Relaxed structures: R-3c LaAlO3(01-12) on P63mc GaN(11-20)

1 cell of LaAlO3(01-12) on 1 of GaN(11-20), with [01-1-1] along [0001]; the film is strained by +3.0% and −2.9% in the plane and +0.1% along its normal. The learned potential PET-MAD placed the film on the substrate, for up to three pairs of terminations. DFT then relaxed up to 6 Å on each side of the interface, with the rest of the substrate held and the rest of the film rigid, and the same atoms of each slab alone.

The interface (10 Al, 24 Ga, 10 La, 24 N and 30 O atoms), relaxed in r2SCAN+rVV10:
98
Lattice="5.1828 0 0 0 5.512 0 0 0 51.84" pbc="T T F"
N 3.25 0.934 6.744
N 0.658 4.575 6.745
Ga 5.057 0.725 6.973
Ga 2.465 4.783 6.971
N 0.642 1.835 8.332
Ga 2.592 1.857 8.293
N 3.233 3.675 8.331
Ga 5.181 3.653 8.293
N 3.223 0.927 9.921
Ga 5.177 0.911 9.949
N 0.632 4.583 9.921
Ga 2.586 4.6 9.948
N 0.639 1.837 11.516
Ga 2.591 1.837 11.516
Ga 0 3.675 11.516
N 3.23 3.675 11.516
Ga 0 0.919 13.107
N 3.23 0.919 13.107
N 0.639 4.593 13.107
Ga 2.591 4.593 13.107
N 0.639 1.837 14.698
Ga 2.591 1.837 14.698
Ga 0 3.675 14.698
N 3.23 3.675 14.698
Ga 0 0.919 16.289
N 3.23 0.919 16.289
N 0.639 4.593 16.289
Ga 2.591 4.593 16.289
N 0.639 1.837 17.88
Ga 2.591 1.837 17.88
Ga 0 3.675 17.88
N 3.23 3.675 17.88
Ga 0.002 0.912 19.465
N 3.234 0.911 19.454
N 0.634 4.587 19.486
Ga 2.586 4.59 19.469
N 0.638 1.832 21.048
Ga 2.589 1.851 21.005
N 3.222 3.684 21.052
Ga 5.176 3.674 21.098
Ga 0.005 0.896 22.643
N 3.242 0.915 22.617
N 0.631 4.582 22.715
Ga 2.58 4.611 22.679
Ga 2.478 2.081 23.907
N 0.663 1.821 24.187
N 3.243 3.702 24.213
Ga 5.123 3.63 24.326
O 0.301 4.122 26.096
La 0.226 0.938 26.435
O 1.512 2.324 27.943
O 4.117 2.319 27.922
Al 0.225 3.768 27.925
O 4.089 5.227 28.181
O 1.51 5.254 28.199
Al 2.815 1.066 28.276
O 0.21 3.625 29.9
La 2.817 3.817 29.861
La 0.227 1.07 30.018
O 2.82 1.248 30.037
O 1.577 5.113 31.726
Al 0.217 3.806 31.843
O 4.167 5.249 31.75
Al 2.81 1.059 31.885
O 1.448 2.365 31.968
O 4.04 2.503 31.974
O 2.803 0.899 33.754
La 0.214 1.046 33.755
La 2.807 3.824 33.753
O 0.217 3.971 33.754
O 4.17 2.361 35.535
O 1.577 2.507 35.541
Al 2.802 1.057 35.646
Al 0.211 3.813 35.646
O 4.029 5.121 35.752
O 1.439 5.259 35.758
La 0.206 1.068 37.537
O 2.799 1.215 37.538
O 0.201 3.655 37.538
La 2.796 3.802 37.539
O 1.569 5.117 39.319
O 4.159 5.263 39.325
Al 2.792 1.057 39.43
Al 0.201 3.813 39.43
O 1.428 2.365 39.536
O 4.02 2.503 39.542
O 2.786 0.856 41.248
La 0.191 1.038 41.281
La 2.783 3.804 41.417
O 0.204 3.997 41.39
Al 2.785 1.027 43.008
O 4.093 2.346 43.096
O 1.516 2.384 43.104
Al 0.195 3.935 43.376
O 1.454 5.345 43.364
O 4.074 5.299 43.361
La 0.196 1.377 44.866
O 0.197 3.48 45.14

The strained slab of R-3c LaAlO3(01-12) alone (10 Al, 10 La and 30 O atoms), relaxed in r2SCAN+rVV10:
50
Lattice="5.1828 0 0 0 5.512 0 0 0 32" pbc="T T F"
O 0.214 4.189 6.492
La 0.212 0.8 6.777
Al 0.208 3.718 8.249
O 1.501 2.311 8.258
O 4.117 2.291 8.252
O 4.079 5.249 8.544
Al 2.802 1.083 8.629
O 1.507 5.266 8.555
O 0.199 3.616 10.239
La 2.803 3.828 10.216
La 0.213 1.074 10.359
O 2.803 1.273 10.39
O 1.564 5.119 12.073
O 4.152 5.255 12.094
Al 2.797 1.07 12.233
Al 0.204 3.81 12.19
O 1.435 2.374 12.319
O 4.027 2.512 12.324
O 2.79 0.907 14.105
La 0.202 1.055 14.106
La 2.794 3.832 14.104
O 0.204 3.98 14.105
O 4.157 2.37 15.886
O 1.564 2.515 15.891
Al 2.789 1.065 15.997
Al 0.198 3.822 15.997
O 4.016 5.13 16.103
O 1.426 5.268 16.108
La 0.193 1.076 17.888
O 2.786 1.224 17.889
O 0.188 3.663 17.889
La 2.783 3.811 17.89
O 1.556 5.126 19.67
O 4.146 5.271 19.675
Al 2.78 1.066 19.781
Al 0.188 3.821 19.781
O 1.415 2.374 19.887
O 4.007 2.512 19.892
O 2.773 0.864 21.599
La 0.178 1.047 21.631
O 0.191 4.005 21.741
La 2.771 3.812 21.767
Al 2.772 1.035 23.359
O 4.08 2.354 23.446
O 1.503 2.392 23.455
Al 0.182 3.944 23.727
O 4.061 5.308 23.712
O 1.441 5.354 23.715
La 0.183 1.385 25.217
O 0.184 3.488 25.491
